Relaxed point defects in Zr2Ga5Zn (I-4m2)

Each is one defect in a periodic cell, named by the atoms that it adds and removes. Nearby atoms may have rearranged, and its site needn't be the most stable one. Unless it was free, the lattice is the bulk crystal's, which may come from another functional.

One interstitial H atom (Ga20HZn4Zr8), relaxed in r2SCAN with the lattice free:
33
Lattice="-7.9313 7.9285 0.0038 7.9326 -15.8557 -0.0057 -1.9849 1.9841 8.6816" pbc="T T T"
Zr -0.023 -3.996 1.962
Zr -3.988 -0.027 1.973
Zr -3.991 3.931 1.956
Zr -7.956 7.9 1.973
Ga 1.963 -5.974 2.326
Ga -2.012 -2.016 2.307
Ga -2.012 1.955 2.344
Ga -5.968 5.914 2.331
H -7.973 7.88 3.941
Zn 3.947 -9.981 4.302
Zn -0.022 -5.897 4.335
Ga -2.025 -3.986 4.304
Zn -0.023 -2.086 4.33
Zn -3.994 2.003 4.313
Ga -5.961 3.933 4.307
Ga 2.084 -7.959 4.366
Ga -2.14 -0.03 4.37
Ga -0.027 -3.99 6.422
Ga -3.994 3.939 6.35
Ga -7.958 7.901 6.449
Ga -3.992 -0.026 6.534
Zr 1.956 -5.973 6.629
Zr -2.01 -2.008 6.631
Zr -2.012 1.955 6.624
Zr -5.976 5.921 6.639
Ga -2.014 -3.994 8.635
Ga -1.997 -0.026 8.65
Ga -5.972 3.933 8.642
Ga 3.942 -9.947 8.655
Ga 1.946 -7.951 8.652
Ga -0.027 -5.971 8.654
Ga -0.029 -2.012 8.658
Ga -3.991 1.966 8.657
